Relaxed structures from a DFT study of the etch step HCl(g) → Cl (on 3 Y) + H (on 1 O) (HCl splitting its H-Cl bond, starting over Y and O) on fluorinated bixbyite Y2O3(111), with 3.1 bridging F per nm²

They can include metastable forms, forms that only their symmetry keeps from distorting, and reference structures, such as a clean host or a free molecule. Many lattices were held, and may come from another functional. Learned potentials proposed many of the starting structures, and made any amorphous part.

A slab (1 Cl, 12 F, 1 H, 66 O and 48 Y atoms), relaxed in r2SCAN+rVV10 with the first 43 atoms held:
128
Lattice="14.9658 0 0 -7.4829 12.9608 0 0 0 25" pbc="T T F"
F 4.047 0.017 6.001
F 12.923 3.493 6
F 5.474 9.456 6.006
F 0.049 6.609 6.212
F -1.782 9.61 6.212
F 1.732 9.696 6.212
O 3.622 6.319 6.573
O -3.82 6.661 6.574
O 0.197 12.935 6.573
O 10.936 0.109 6.799
O 9.258 3.16 6.781
O 2.113 3.43 6.799
O 5.593 3.358 6.781
O 7.597 6.435 6.781
O 9.4 9.412 6.8
Y -1.973 5.538 7.064
Y 3.67 8.479 7.064
Y -1.698 11.896 7.064
Y 3.773 2.04 7.223
Y 7.346 2.067 7.154
Y 11.31 2.242 7.223
Y 9.499 5.325 7.154
Y 5.602 5.561 7.154
Y 7.366 8.671 7.223
Y 0 8.637 7.348
Y 1.765 5.469 7.401
Y -3.626 8.694 7.401
Y 1.86 11.75 7.402
Y 0.272 2.369 7.498
Y -5.563 11.536 7.499
Y 5.291 12.004 7.497
O 1.866 0.789 7.745
O 13.347 1.215 7.743
O 7.237 10.947 7.746
O 5.519 0.789 8.097
O 11.52 4.381 8.097
O -0.263 4.499 8.07
O 5.409 7.783 8.095
O 3.713 10.479 8.072
O -3.451 10.934 8.072
O -1.658 7.551 8.281
O 1.77 7.746 8.28
O -0.112 10.617 8.281
O 7.583 2.326 9.293
O 5.71 5.227 9.293
O 9.16 5.403 9.293
O 11.047 1.949 9.457
O 3.653 2.413 9.46
O 7.751 8.593 9.461
O 2.039 5.134 9.616
O -4.048 8.629 9.619
O 1.998 12.15 9.623
O 0.258 2.143 9.733
O -5.736 11.662 9.736
O 5.484 12.1 9.733
Y 2.113 0.931 10.083
Y 13.102 1.365 10.103
Y 7.226 10.661 10.109
Y 5.642 1.347 10.181
Y 10.995 4.212 10.188
Y 5.819 7.412 10.187
Y 0.01 4.342 10.332
Y 7.487 4.326 10.349
Y -3.714 10.771 10.324
Y 3.707 10.789 10.341
Y 9.158 1.242 10.426
Y 3.98 4.42 10.448
Y 9.318 7.306 10.446
Y 1.881 7.258 10.508
Y -2.131 7.677 10.493
Y 0.238 10.952 10.515
O -0.253 6.501 10.894
O 1.943 9.486 10.913
O -1.719 9.903 10.912
O 4.044 0.007 11.013
O 12.951 3.486 11.004
O 5.466 9.467 11.013
O 7.207 0.099 11.186
O 11.271 6.201 11.155
O 3.957 6.653 11.155
O 5.806 3.219 11.374
O 9.281 3.406 11.375
O 7.378 6.336 11.373
O 13.2 0.881 12.335
O 1.668 1.06 12.344
O 7.615 10.989 12.338
O 9.6 0.871 12.51
O 3.467 4.205 12.535
O 9.429 7.871 12.529
O 0.296 4.184 12.582
O -3.933 10.669 12.606
O 3.69 11.104 12.59
O -1.966 7.815 12.748
O 1.691 7.32 12.763
O 0.223 10.779 12.798
Y -3.966 12.912 13.147
Y -1.737 3.196 13.214
Y -0.285 6.367 13.182
Y 2.083 9.492 13.189
Y 5.576 9.846 13.224
Y -1.832 9.917 13.189
Y 7.461 12.953 13.274
Y 7.747 0.016 13.37
Y 3.666 6.362 13.404
Y -3.797 6.598 13.398
Y 9.386 3.097 13.529
Y 5.472 3.303 13.519
Y 7.612 6.587 13.526
Y 11.328 0.164 13.568
Y 1.977 3.109 13.585
Y 9.179 9.709 13.562
O -2.115 5.228 13.802
O 3.998 8.51 13.81
O 7.386 2.186 13.896
O 9.36 5.287 13.889
O 5.726 5.459 13.881
O 3.84 1.906 14.066
O 11.372 2.335 14.055
O 7.274 8.694 14.071
O -1.915 12.199 14.128
F -0.038 2.027 14.409
F 5.743 11.901 14.418
F -5.701 11.994 14.416
F -4.042 8.613 14.619
F 2.176 5.078 14.69
F 2.01 12.339 14.702
H -1.997 12.478 15.049
Cl -0.023 8.627 15.053
